Relaxed structures: P63cm GdInO3(10-10) on R-3m Ca2AsI(10-14)

2 cells of GdInO3(10-10) on 4 of Ca2AsI(10-14), with [1-210] along [4-40-1]; the film is strained by +2.3% and −1.5% in the plane and −0.1% along its normal. The learned potential PET-MAD placed the film on the substrate, for up to three pairs of terminations. DFT then relaxed up to 6 Å on each side of the interface, with the rest of the substrate held and the rest of the film rigid, and the same atoms of each slab alone.

The interface (24 As, 48 Ca, 48 Gd, 24 I, 48 In and 144 O atoms), relaxed in r2SCAN+rVV10:
336
Lattice="8.7439 8.961 0 -8.7439 8.961 0 0 0 51.84" pbc="T T F"
I -2.186 2.826 6.811
I 2.186 2.826 6.811
Ca -4.376 5.431 6.846
Ca -0.004 5.431 6.846
Ca 4.368 5.431 6.846
I -2.186 11.787 6.811
I 2.186 11.787 6.811
Ca -0.004 14.392 6.846
As -6.562 7.234 6.875
As -2.19 7.235 6.875
As 2.182 7.234 6.875
As 6.554 7.234 6.875
Ca -0.006 0.179 7.123
Ca -4.378 9.14 7.123
Ca -0.006 9.14 7.123
Ca 4.366 9.14 7.123
Ca -6.563 7.485 9.785
Ca -2.191 7.485 9.785
Ca 2.181 7.485 9.785
Ca 6.553 7.485 9.785
As -0.002 0.432 10.007
As -4.374 9.393 10.007
As -0.002 9.393 10.007
As 4.37 9.393 10.007
I -4.372 4.909 10.052
I -0.001 4.909 10.052
I 4.372 4.909 10.052
I 0 13.87 10.052
Ca -2.186 2.34 10.207
Ca 2.186 2.34 10.207
Ca -2.186 11.3 10.207
Ca 2.186 11.3 10.207
Ca 0 0.659 12.894
Ca -4.372 9.62 12.894
Ca 0 9.62 12.894
Ca 4.372 9.62 12.894
As -2.186 2.562 13.123
As 2.186 2.562 13.123
I -6.558 7.042 13.123
I -2.186 7.042 13.123
I 2.186 7.042 13.123
I 6.558 7.042 13.123
As -2.186 11.523 13.123
As 2.186 11.523 13.123
Ca 0 4.465 13.353
Ca -4.372 13.426 13.353
Ca 0 13.426 13.353
Ca 4.372 13.426 13.353
Ca -2.186 2.792 16.022
Ca 2.186 2.792 16.022
Ca -2.186 11.753 16.022
Ca 2.186 11.753 16.022
I 0 0.214 16.252
As -4.372 4.695 16.252
As 0 4.695 16.252
As 4.372 4.695 16.252
I -4.372 9.175 16.252
I 0 9.175 16.252
I 4.372 9.175 16.252
As 0 13.656 16.252
Ca -2.186 6.598 16.481
Ca 2.186 6.598 16.481
Ca -2.186 15.559 16.481
Ca 2.186 15.559 16.481
Ca -4.368 4.915 19.075
Ca 0.018 4.944 19.107
Ca 4.362 4.921 19.082
Ca -0.017 13.856 19.101
I -2.17 2.316 19.331
I 2.17 2.295 19.333
I 2.202 11.285 19.343
As -6.572 6.782 19.434
As -2.184 6.793 19.444
As 6.549 6.773 19.45
I -2.214 11.248 19.363
As 2.206 6.832 19.464
Ca -4.37 8.636 19.625
Ca -0.017 8.69 19.583
Ca 4.418 8.681 19.611
Ca -0.033 17.627 19.563
I -4.292 4.468 22.178
I -4.433 13.297 22.169
As -0.029 0.06 22.389
I -0.022 4.473 22.373
Ca -6.66 7.029 22.398
As 0.042 9.129 22.396
I 0.065 13.451 22.38
Ca 2.2 7.177 22.489
As -4.394 8.997 22.543
As 4.364 9.068 22.524
Ca 6.668 10.978 22.581
Ca -2.246 10.837 22.651
Ca 6.533 7.039 23.05
Ca -2.111 7.027 23.079
Ca -6.598 10.9 23.249
Ca 2.221 11.062 23.253
O -1.947 2.009 24.921
O -6.289 6.474 24.896
O 2.526 6.482 24.885
In -5.02 8.256 24.92
In 5.026 9.69 24.918
O -1.978 10.958 24.943
O -2.324 14.13 24.878
O 2.136 3.624 25.049
O -0.563 6.876 24.967
O 3.694 11.489 24.99
In 0.801 5.276 25.096
O -3.439 6.707 25.054
O 6.523 8.078 25.137
O -6.74 9.638 25.085
In -0.778 12.699 25.098
Gd -0.242 0.267 25.217
Gd 4.196 4.744 25.213
Gd -4.63 4.751 25.232
Gd -0.215 9.209 25.197
O 0.819 11.318 25.154
In 2.884 7.546 26.729
In 1.446 15.075 26.742
In -1.554 3.03 26.754
O -0.306 4.783 26.839
Gd -2 6.572 26.808
O 1.311 8.94 26.826
O -4.656 9.262 26.815
O 4.087 9.304 26.806
In -2.965 10.513 26.775
Gd -6.404 11.04 26.84
Gd 2.379 11.097 26.848
O -4.289 12.175 26.82
O -0.289 13.803 26.834
Gd -2.006 15.552 26.817
O 0.081 1.71 26.919
O -3.108 4.446 26.852
O 4.476 6.142 26.877
O -1.632 8.861 26.886
O 2.735 13.397 26.921
O 0.083 16.652 26.869
O 2.107 3.737 28.502
O -3.602 6.82 28.494
O 6.468 8.193 28.495
O 0.749 11.305 28.502
O -2.007 2.094 28.645
O 2.397 6.591 28.612
In -5.146 8.276 28.632
In 5.053 9.772 28.642
O -2.027 11.02 28.636
In -0.782 12.761 28.645
Gd -0.19 0.236 28.697
Gd -4.562 4.72 28.71
Gd 4.189 4.714 28.701
In 0.692 5.303 28.659
O -6.389 6.554 28.651
Gd -0.189 9.181 28.691
O -0.685 6.873 28.82
O -6.645 9.745 28.817
O 3.671 11.354 28.819
O -2.281 14.211 28.822
O -2.902 4.659 30.321
O 1.47 9.14 30.321
O -4.475 12.015 30.319
O -0.103 16.495 30.319
Gd 2.009 2.466 30.472
In -1.511 3.061 30.466
O 0.194 4.323 30.475
Gd -2.366 6.944 30.471
Gd 6.381 6.946 30.472
In 2.861 7.542 30.466
O -4.195 8.785 30.468
O 4.566 8.803 30.475
In -2.974 10.526 30.478
Gd 2.005 11.424 30.471
O 0.177 13.266 30.468
In 1.398 15.007 30.478
O -0.085 1.467 30.621
O 4.287 5.948 30.621
O -1.427 9.053 30.622
O 2.945 13.534 30.622
O -2.498 2.613 32.297
O 2.271 3.875 32.297
Gd -4.23 4.39 32.296
In 0.681 5.309 32.297
O -3.779 6.64 32.297
O -0.895 6.721 32.298
O -6.891 7.076 32.296
O 1.874 7.093 32.297
In -5.148 8.289 32.297
O 6.643 8.355 32.297
Gd -8.603 8.871 32.297
Gd 0.142 8.871 32.296
In 5.053 9.789 32.297
O -6.48 9.945 32.297
O 0.593 11.12 32.297
O 3.477 11.201 32.298
O -2.519 11.556 32.296
In -0.776 12.769 32.297
Gd -4.231 13.352 32.297
O -2.108 14.425 32.297
O -0.087 1.467 33.974
O 4.285 5.947 33.974
O -1.426 9.054 33.972
O 2.946 13.534 33.972
Gd 2.009 2.466 34.122
In -1.511 3.061 34.127
O 0.195 4.322 34.119
Gd -2.367 6.944 34.122
Gd 6.381 6.946 34.122
In 2.861 7.542 34.127
O -4.196 8.786 34.126
O 4.567 8.803 34.119
In -2.973 10.526 34.114
Gd 2.005 11.425 34.122
O 0.176 13.266 34.126
In 1.399 15.007 34.114
O -2.901 4.66 34.274
O 1.471 9.14 34.274
O -4.474 12.014 34.275
O -0.102 16.494 34.275
O -0.717 6.899 35.794
O -6.661 9.775 35.792
O 3.655 11.38 35.794
O -2.289 14.255 35.792
Gd -0.177 0.226 35.946
O -1.992 2.083 35.948
Gd -4.553 4.703 35.944
Gd 4.195 4.706 35.946
In 0.675 5.301 35.94
O -6.381 6.545 35.941
O 2.38 6.563 35.948
Gd -0.181 9.184 35.944
In 5.047 9.782 35.94
O -2.009 11.025 35.941
In -5.16 8.286 35.952
In -0.788 12.767 35.952
O 2.1 3.708 36.094
O -3.613 6.813 36.095
O 6.473 8.188 36.094
O 0.759 11.293 36.095
O 0.085 1.635 37.771
In -1.505 3.069 37.77
O -3.081 4.48 37.772
O -0.312 4.853 37.771
O 4.457 6.115 37.771
Gd -2.044 6.631 37.769
In 2.867 7.549 37.77
O -1.593 8.88 37.77
O 1.291 8.961 37.772
O -4.705 9.316 37.769
O 4.06 9.334 37.771
In -2.962 10.529 37.77
Gd -6.417 11.111 37.77
Gd 2.328 11.111 37.769
O -4.294 12.185 37.771
O 2.779 13.36 37.77
O -0.333 13.796 37.769
In 1.41 15.009 37.77
Gd -2.045 15.592 37.77
O 0.078 16.666 37.771
O 2.099 3.707 39.447
O -3.612 6.814 39.445
O 6.471 8.188 39.447
O 0.76 11.294 39.445
Gd -0.177 0.226 39.595
O -1.991 2.082 39.592
Gd -4.553 4.704 39.595
Gd 4.195 4.706 39.595
In 0.675 5.301 39.6
O -6.382 6.546 39.599
O 2.381 6.562 39.592
In -5.159 8.286 39.588
Gd -0.181 9.184 39.595
In 5.047 9.782 39.6
O -2.01 11.026 39.599
In -0.787 12.766 39.588
O -0.715 6.9 39.747
O -6.66 9.774 39.749
O 3.657 11.38 39.747
O -2.288 14.254 39.749
O -2.907 4.643 41.225
O 1.465 9.123 41.225
O -4.477 12.005 41.225
O -0.105 16.486 41.225
Gd 2.015 2.463 41.343
Gd -2.364 6.936 41.34
Gd 6.387 6.944 41.343
Gd 2.008 11.416 41.34
In -1.5 3.081 41.378
O 0.187 4.361 41.43
In 2.872 7.562 41.378
O -4.228 8.795 41.415
O 4.559 8.842 41.43
In -2.992 10.519 41.389
O 0.144 13.276 41.415
In 1.38 15 41.389
O -0.074 1.491 41.544
O 4.298 5.972 41.544
O -1.437 9.056 41.536
O 2.935 13.536 41.536
O 2.329 3.904 43.107
O -3.803 6.603 43.099
O 6.701 8.385 43.107
O 0.569 11.084 43.099
O -2.512 2.636 43.183
Gd -4.242 4.376 43.242
In 0.715 5.36 43.248
O -0.926 6.741 43.221
O 1.861 7.117 43.183
In -5.205 8.26 43.233
Gd 0.13 8.856 43.242
In 5.087 9.841 43.248
O -6.523 9.95 43.224
O 3.446 11.221 43.221
O -2.553 11.555 43.186
In -0.833 12.74 43.233
O -2.151 14.431 43.224
O 1.819 16.036 43.186
Gd -8.599 8.872 43.256
Gd -4.227 13.352 43.256
O -0.092 1.584 44.843
Gd 1.977 2.58 44.783
O 4.28 6.065 44.843
Gd -2.496 6.967 44.777
Gd 6.349 7.06 44.783
O -1.514 9.059 44.827
Gd 1.876 11.448 44.777
O 2.858 13.54 44.827
In -1.3 3.244 44.864
In 3.072 7.724 44.864
In -3.137 10.309 44.865
In 1.235 14.789 44.865
O 0.475 4.342 45.035
O -2.658 4.758 45.037
O -4.224 8.516 45.034
O 4.847 8.822 45.035
O 1.715 9.238 45.037
O 0.148 12.997 45.034
O -4.584 11.726 45.084
O -0.212 16.206 45.084

The strained slab of P63cm GdInO3(10-10) alone (48 Gd, 48 In and 144 O atoms), relaxed in r2SCAN+rVV10:
240
Lattice="8.7439 8.961 0 -8.7439 8.961 0 0 0 33.6" pbc="T T F"
O -0.484 6.963 6.734
O -6.728 9.504 6.697
O 3.888 11.443 6.734
O -2.356 13.984 6.697
O -1.742 2.09 6.766
O 2.63 6.571 6.766
O -2.025 10.791 6.769
O 2.347 15.272 6.769
O 2.086 3.804 6.93
In 0.87 5.454 6.911
O -3.675 6.828 6.937
In -5.288 8.086 6.913
O 6.458 8.285 6.93
In 5.242 9.934 6.911
O 0.697 11.309 6.937
In -0.916 12.566 6.913
Gd -0.2 0.334 6.958
Gd 4.172 4.815 6.958
Gd -0.301 9.203 6.962
Gd 4.071 13.684 6.962
Gd -2.04 6.605 8.54
Gd -6.4 11.097 8.528
Gd 2.332 11.085 8.54
Gd -2.028 15.577 8.528
In -1.475 3.109 8.552
O -3.116 4.484 8.562
O -0.314 4.862 8.62
In 2.897 7.589 8.552
O 1.256 8.965 8.562
O -4.718 9.305 8.616
O 4.058 9.342 8.62
In -3.004 10.508 8.567
O -4.314 12.203 8.563
O -0.346 13.786 8.616
In 1.368 14.989 8.567
O 0.058 16.684 8.563
O 0.134 1.663 8.665
O 4.506 6.144 8.665
O -1.614 8.854 8.671
O 2.758 13.334 8.671
O 2.095 3.728 10.257
O -3.617 6.832 10.264
O 6.467 8.208 10.257
O 0.755 11.313 10.264
O -1.981 2.119 10.389
In 0.688 5.317 10.434
O 2.391 6.6 10.389
In -5.169 8.28 10.423
In 5.06 9.797 10.434
O -2.038 11.022 10.404
In -0.797 12.761 10.423
O 2.334 15.502 10.404
Gd -0.178 0.23 10.453
Gd -4.555 4.705 10.457
Gd 4.194 4.71 10.453
Gd -0.183 9.185 10.457
O -0.703 6.88 10.582
O -6.653 9.753 10.581
O 3.669 11.361 10.582
O -2.281 14.234 10.581
O -2.901 4.66 12.087
O 1.471 9.141 12.087
O -4.473 12.016 12.085
O -0.101 16.497 12.085
Gd 2.01 2.467 12.238
In -1.509 3.062 12.233
O 0.196 4.324 12.241
Gd -2.365 6.945 12.237
Gd 6.382 6.948 12.238
In 2.863 7.543 12.233
O -4.194 8.787 12.234
O 4.568 8.805 12.241
In -2.973 10.528 12.244
Gd 2.007 11.425 12.237
O 0.179 13.267 12.234
In 1.399 15.008 12.244
O -0.084 1.469 12.387
O 4.288 5.949 12.387
O -1.425 9.055 12.388
O 2.947 13.535 12.388
O -2.496 2.614 14.063
O 2.272 3.876 14.063
Gd -4.229 4.392 14.062
In 0.683 5.31 14.063
O -3.777 6.641 14.063
O -0.894 6.722 14.064
O -6.889 7.077 14.062
O 1.876 7.095 14.063
In -5.146 8.29 14.063
O 6.644 8.357 14.063
Gd -8.601 8.873 14.063
Gd 0.143 8.872 14.062
In 5.055 9.791 14.063
O -6.479 9.946 14.063
O 0.595 11.121 14.063
O 3.478 11.202 14.064
O -2.517 11.557 14.062
In -0.774 12.77 14.063
Gd -4.229 13.353 14.063
O -2.107 14.427 14.063
O -0.085 1.468 15.74
O 4.287 5.949 15.74
O -1.424 9.055 15.738
O 2.948 13.536 15.738
Gd 2.011 2.467 15.888
In -1.509 3.062 15.893
O 0.197 4.324 15.885
Gd -2.365 6.945 15.888
Gd 6.383 6.947 15.888
In 2.863 7.543 15.893
O -4.194 8.787 15.892
O 4.569 8.804 15.885
In -2.972 10.527 15.88
Gd 2.007 11.426 15.888
O 0.178 13.268 15.892
In 1.4 15.008 15.88
O -2.9 4.661 16.04
O 1.472 9.141 16.04
O -4.472 12.015 16.041
O -0.1 16.496 16.041
O -0.715 6.9 17.561
O -6.659 9.776 17.558
O 3.657 11.381 17.561
O -2.287 14.256 17.558
Gd -0.176 0.227 17.712
O -1.99 2.084 17.714
Gd -4.551 4.705 17.71
Gd 4.196 4.708 17.712
In 0.677 5.303 17.706
O -6.379 6.546 17.707
O 2.382 6.564 17.714
In -5.159 8.287 17.718
Gd -0.179 9.185 17.71
In 5.049 9.783 17.706
O -2.008 11.027 17.707
In -0.787 12.768 17.718
O 2.102 3.709 17.86
O -3.611 6.814 17.861
O 6.474 8.189 17.86
O 0.761 11.295 17.861
O 0.086 1.636 19.537
In -1.503 3.07 19.537
O -3.08 4.482 19.538
O -0.31 4.855 19.537
O 4.458 6.117 19.537
Gd -2.043 6.632 19.535
In 2.869 7.551 19.537
O -1.591 8.881 19.536
O 1.292 8.962 19.538
O -4.703 9.317 19.535
O 4.062 9.335 19.537
In -2.96 10.53 19.536
Gd -6.415 11.113 19.536
Gd 2.329 11.112 19.535
O -4.293 12.186 19.537
O 2.781 13.362 19.536
O -0.331 13.798 19.535
In 1.412 15.011 19.536
Gd -2.043 15.593 19.536
O 0.079 16.667 19.537
O 2.101 3.708 21.213
O -3.61 6.815 21.211
O 6.473 8.189 21.213
O 0.762 11.295 21.211
Gd -0.175 0.227 21.361
O -1.99 2.083 21.358
Gd -4.551 4.705 21.361
Gd 4.197 4.707 21.361
In 0.677 5.303 21.367
O -6.38 6.547 21.365
O 2.382 6.564 21.358
In -5.158 8.287 21.354
Gd -0.179 9.186 21.361
In 5.049 9.783 21.367
O -2.008 11.027 21.365
In -0.786 12.768 21.354
O -0.714 6.901 21.513
O -6.658 9.775 21.515
O 3.658 11.382 21.513
O -2.286 14.255 21.515
O -2.905 4.644 22.991
O 1.467 9.125 22.991
O -4.475 12.007 22.991
O -0.103 16.487 22.991
Gd 2.017 2.464 23.109
In -1.499 3.082 23.144
Gd -2.363 6.937 23.106
Gd 6.389 6.945 23.109
In 2.873 7.563 23.144
Gd 2.009 11.418 23.106
O 0.189 4.362 23.196
O -4.227 8.797 23.181
O 4.561 8.843 23.196
In -2.99 10.521 23.155
O 0.145 13.277 23.181
In 1.382 15.001 23.155
O -0.073 1.493 23.31
O 4.299 5.973 23.31
O -1.435 9.057 23.302
O 2.937 13.537 23.302
O -2.51 2.638 24.949
O 2.331 3.906 24.873
O -3.801 6.604 24.865
O 1.862 7.118 24.949
O 6.702 8.386 24.873
O 0.571 11.085 24.865
Gd -4.24 4.377 25.008
In 0.717 5.361 25.014
O -0.924 6.742 24.986
In -5.203 8.261 24.999
Gd -8.597 8.873 25.022
Gd 0.132 8.857 25.008
In 5.089 9.842 25.014
O -6.522 9.952 24.99
O 3.448 11.222 24.986
O -2.552 11.556 24.952
In -0.831 12.742 24.999
Gd -4.225 13.354 25.022
O -2.15 14.432 24.99
O 1.821 16.037 24.952
Gd 1.979 2.581 26.549
Gd -2.494 6.968 26.543
Gd 6.351 7.062 26.549
Gd 1.877 11.449 26.543
O -0.09 1.586 26.609
In -1.299 3.245 26.631
O 4.282 6.066 26.609
In 3.073 7.726 26.631
O -1.513 9.06 26.593
In -3.135 10.31 26.631
O 2.859 13.541 26.593
In 1.237 14.791 26.631
O 0.476 4.343 26.802
O -2.656 4.759 26.803
O -4.223 8.517 26.8
O 4.848 8.824 26.802
O 1.716 9.239 26.803
O -4.582 11.727 26.85
O 0.149 12.998 26.8
O -0.211 16.207 26.85

The interface (24 As, 48 Ca, 48 Gd, 24 I, 48 In and 144 O atoms), relaxed in r2SCAN+rVV10:
336
Lattice="8.7439 8.961 0 -8.7439 8.961 0 0 0 51.84" pbc="T T F"
I -2.186 2.826 6.814
I 2.186 2.826 6.814
Ca -4.376 5.431 6.85
Ca -0.004 5.431 6.85
Ca 4.368 5.431 6.85
I -2.186 11.787 6.814
I 2.186 11.787 6.814
Ca -0.004 14.392 6.85
As -6.562 7.234 6.879
As -2.19 7.235 6.879
As 2.182 7.234 6.879
As 6.554 7.234 6.879
Ca -0.006 0.179 7.126
Ca -4.378 9.14 7.126
Ca -0.006 9.14 7.126
Ca 4.366 9.14 7.126
Ca -6.563 7.485 9.789
Ca -2.191 7.485 9.789
Ca 2.181 7.485 9.789
Ca 6.553 7.485 9.789
As -0.002 0.432 10.011
As -4.374 9.393 10.011
As -0.002 9.393 10.011
As 4.37 9.393 10.011
I -4.372 4.909 10.056
I -0.001 4.909 10.056
I 4.372 4.909 10.056
I 0 13.87 10.056
Ca -2.186 2.34 10.21
Ca 2.186 2.34 10.21
Ca -2.186 11.3 10.21
Ca 2.186 11.3 10.21
Ca 0 0.659 12.897
Ca -4.372 9.62 12.897
Ca 0 9.62 12.897
Ca 4.372 9.62 12.897
As -2.186 2.562 13.127
As 2.186 2.562 13.127
I -6.558 7.042 13.127
I -2.186 7.042 13.127
I 2.186 7.042 13.127
I 6.558 7.042 13.127
As -2.186 11.523 13.127
As 2.186 11.523 13.127
Ca 0 4.465 13.357
Ca -4.372 13.426 13.357
Ca 0 13.426 13.357
Ca 4.372 13.426 13.357
Ca -2.186 2.792 16.025
Ca 2.186 2.792 16.025
Ca -2.186 11.753 16.025
Ca 2.186 11.753 16.025
I 0 0.214 16.255
As -4.372 4.695 16.255
As 0 4.695 16.255
As 4.372 4.695 16.255
I -4.372 9.175 16.255
I 0 9.175 16.255
I 4.372 9.175 16.255
As 0 13.656 16.255
Ca -2.186 6.598 16.485
Ca 2.186 6.598 16.485
Ca -2.186 15.559 16.485
Ca 2.186 15.559 16.485
Ca -4.392 4.903 19.104
Ca -0.008 4.9 19.083
Ca 4.396 4.935 19.108
Ca 0.008 13.894 19.085
I -2.202 2.299 19.337
I -2.165 11.284 19.348
I 2.2 2.33 19.362
As -2.205 6.792 19.42
As 2.174 6.761 19.448
As 6.583 6.84 19.447
I 2.16 11.244 19.404
As -6.548 6.8 19.453
Ca 0.012 8.631 19.621
Ca -4.393 8.701 19.57
Ca 4.332 8.67 19.591
Ca 0.057 17.656 19.607
I -0.106 4.391 22.19
I 0.041 13.437 22.192
I -4.331 4.466 22.387
I 4.37 4.481 22.369
Ca -2.313 7.043 22.353
Ca 6.595 7.169 22.436
As 4.329 8.988 22.423
As -4.299 9.148 22.397
As 0.015 0.114 22.52
As -0.012 8.971 22.536
Ca 2.136 10.789 22.746
Ca -6.431 11.008 22.652
Ca -6.5 7.142 23.05
Ca 2.151 6.919 23.073
Ca -2.121 10.991 23.258
Ca 6.476 10.962 23.271
In 0.634 0.719 24.931
O 1.899 2.55 24.914
O -2.484 7.002 24.902
O 6.341 7.052 24.922
In -0.679 8.21 24.891
O 1.833 11.496 24.948
O -2.031 12.793 24.945
O 0.684 6.455 24.959
O -6.369 8.308 25.042
O 2.26 14.343 25.028
O -0.93 2.26 25.121
O 3.543 6.62 25.082
O 4.931 11.088 25.061
In 3.581 12.705 25.122
In -3.566 14.253 25.088
Gd -4.111 8.735 25.213
Gd 4.594 8.706 25.206
O -2.108 9.872 25.199
Gd 0.244 4.246 25.257
Gd 0.214 13.234 25.254
O -1.366 4.563 26.723
O 2.967 8.997 26.68
O -4.45 10.367 26.718
O -0.069 14.852 26.696
In -2.892 6.026 26.753
Gd -6.712 6.928 26.807
Gd 2.001 6.877 26.806
In 7.283 7.503 26.782
O -8.504 8.748 26.814
O 0.213 8.662 26.794
In 1.402 10.422 26.755
Gd -2.378 11.38 26.847
In -5.858 11.916 26.762
O -4.133 13.191 26.827
Gd -2.379 2.456 26.857
O -4.132 4.283 26.876
O 5.905 9.083 27.039
O -0.078 11.917 27.031
O 1.53 4.548 27.057
O -4.441 7.412 27.067
O -0.693 2.366 28.515
O 3.691 6.833 28.492
O -2.272 9.706 28.509
O 2.085 14.163 28.497
In 0.689 0.788 28.635
In 5.066 5.264 28.647
In -0.773 8.242 28.636
O 2.36 10.941 28.615
O -6.334 10.995 28.649
O -1.952 15.486 28.634
Gd -0.169 4.676 28.717
O -1.979 6.487 28.651
Gd -4.554 9.134 28.7
Gd 4.194 9.143 28.69
In 3.578 12.713 28.668
Gd -0.177 13.63 28.71
O 0.783 6.794 28.812
O -6.653 8.155 28.816
O 5.117 11.27 28.843
O -2.27 12.653 28.838
O -0.292 0.316 30.479
Gd -2.025 2.093 30.478
In 2.887 3.012 30.479
O -1.573 4.343 30.479
O 1.31 4.424 30.48
O 4.08 4.796 30.479
In -2.942 5.992 30.478
Gd -6.397 6.574 30.479
Gd 2.347 6.574 30.478
In 7.259 7.492 30.479
O -4.275 7.648 30.479
O 2.799 8.823 30.479
O 5.682 8.904 30.48
O -0.313 9.259 30.478
O -4.268 10.539 30.479
In 1.43 10.472 30.478
Gd -2.025 11.055 30.479
O 0.097 12.128 30.479
O 4.059 13.74 30.478
O 0.104 15.019 30.479
O 0.779 6.757 32.154
O -6.625 8.131 32.156
O 5.151 11.237 32.154
O -2.253 12.611 32.156
In 0.695 0.764 32.309
Gd -0.161 4.647 32.304
In 5.067 5.245 32.309
O -1.99 6.489 32.308
In -0.768 8.229 32.296
Gd -4.529 9.13 32.304
Gd 4.211 9.127 32.304
O -6.343 10.986 32.3
O 2.382 10.969 32.308
In 3.604 12.709 32.296
Gd -0.157 13.61 32.304
O -1.971 15.467 32.3
O -0.696 2.362 32.456
O 3.676 6.843 32.456
O -2.268 9.717 32.457
O 2.104 14.197 32.457
O 1.489 4.602 33.976
O -4.455 7.478 33.974
O 5.861 9.083 33.976
O -0.083 11.958 33.974
Gd -2.347 2.406 34.126
In 2.881 3.004 34.122
In -2.955 5.989 34.133
Gd -6.716 6.89 34.127
Gd 2.025 6.887 34.126
In 7.253 7.485 34.122
O -8.53 8.747 34.13
O 0.196 8.728 34.123
In 1.417 10.47 34.133
Gd -2.344 11.37 34.127
O -4.158 13.227 34.13
O 4.568 13.209 34.123
O -1.407 4.516 34.277
O 2.965 8.996 34.277
O -4.438 10.372 34.276
O -0.066 14.852 34.276
In 0.701 0.772 35.952
O -0.876 2.183 35.953
O 1.894 2.556 35.953
Gd 0.161 4.333 35.951
In 5.073 5.252 35.952
O 0.613 6.583 35.952
O 3.496 6.664 35.953
O -2.499 7.019 35.951
O 6.266 7.037 35.953
In -0.756 8.232 35.952
O -6.454 8.299 35.953
Gd -4.211 8.814 35.952
Gd 4.533 8.814 35.951
O -2.089 9.888 35.953
O 4.985 11.063 35.952
O 1.873 11.499 35.951
In 3.616 12.712 35.952
O -2.082 12.779 35.953
Gd 0.161 13.295 35.952
O 2.283 14.368 35.953
O -1.406 4.517 37.627
O 2.966 8.997 37.627
O -4.439 10.371 37.629
O -0.067 14.851 37.629
Gd -2.347 2.407 37.777
In 2.881 3.004 37.782
In -2.954 5.989 37.77
Gd -6.715 6.889 37.777
Gd 2.025 6.887 37.777
In 7.253 7.485 37.782
O -8.53 8.746 37.774
O 0.196 8.729 37.781
In 1.418 10.469 37.77
Gd -2.343 11.37 37.777
O -4.158 13.226 37.774
O 4.568 13.21 37.781
O 1.49 4.603 37.929
O -4.454 7.477 37.931
O 5.862 9.083 37.929
O -0.082 11.957 37.931
O -0.697 2.362 39.45
O 3.675 6.842 39.45
O -2.269 9.718 39.447
O 2.103 14.198 39.447
In 0.695 0.764 39.595
Gd -0.161 4.646 39.599
In 5.067 5.245 39.595
O -1.989 6.488 39.596
In -0.769 8.229 39.607
Gd -4.53 9.13 39.601
Gd 4.211 9.127 39.599
O -6.344 10.987 39.603
O 2.382 10.969 39.596
In 3.603 12.71 39.607
Gd -0.158 13.611 39.601
O -1.972 15.467 39.603
O -6.624 8.131 39.749
O -2.252 12.612 39.749
O 0.779 6.756 39.75
O 5.151 11.237 39.75
O -0.286 0.335 41.431
Gd -2.018 2.071 41.354
In 2.906 3.035 41.38
O -1.581 4.346 41.406
O 1.303 4.407 41.378
O 4.086 4.816 41.431
In -2.966 5.974 41.382
Gd -6.381 6.559 41.358
Gd 2.354 6.552 41.354
In 7.278 7.515 41.38
O -4.274 7.636 41.385
O 2.791 8.827 41.406
O 5.675 8.887 41.378
O -0.342 9.243 41.432
In 1.406 10.455 41.382
O -4.255 10.554 41.414
Gd -2.009 11.04 41.358
O 0.098 12.117 41.385
O 4.03 13.723 41.432
O 0.117 15.034 41.414
O 0.755 6.748 42.973
O -6.595 8.174 42.977
O 5.127 11.228 42.973
O -2.223 12.654 42.977
Gd -0.169 4.649 43.239
O -2.033 6.499 43.18
In -0.854 8.212 43.243
Gd 4.203 9.129 43.239
O -6.364 11.041 43.171
O 2.34 10.979 43.18
In 3.518 12.693 43.243
O -1.992 15.522 43.171
In 0.709 0.847 43.259
In 5.081 5.327 43.259
Gd -4.535 9.143 43.253
Gd -0.163 13.623 43.253
O -0.747 2.396 43.358
O 3.625 6.876 43.358
O -2.324 9.75 43.369
O 2.048 14.23 43.369
O 1.671 4.715 44.813
Gd -6.812 6.995 44.782
Gd 1.919 6.981 44.777
O -4.573 7.257 44.849
O 6.043 9.195 44.813
Gd -2.441 11.475 44.782
Gd 6.29 11.461 44.777
O -0.201 11.738 44.849
In 3.044 3.219 44.871
In -3.157 5.803 44.876
In 7.416 7.7 44.871
In 1.215 10.283 44.876
O 0.134 8.482 45.031
O -8.282 8.793 45.04
O 4.506 12.962 45.031
O -3.91 13.273 45.04
O -1.543 4.54 45.067
O 2.829 9.021 45.067
O -4.466 10.544 45.081
O -0.094 15.025 45.081
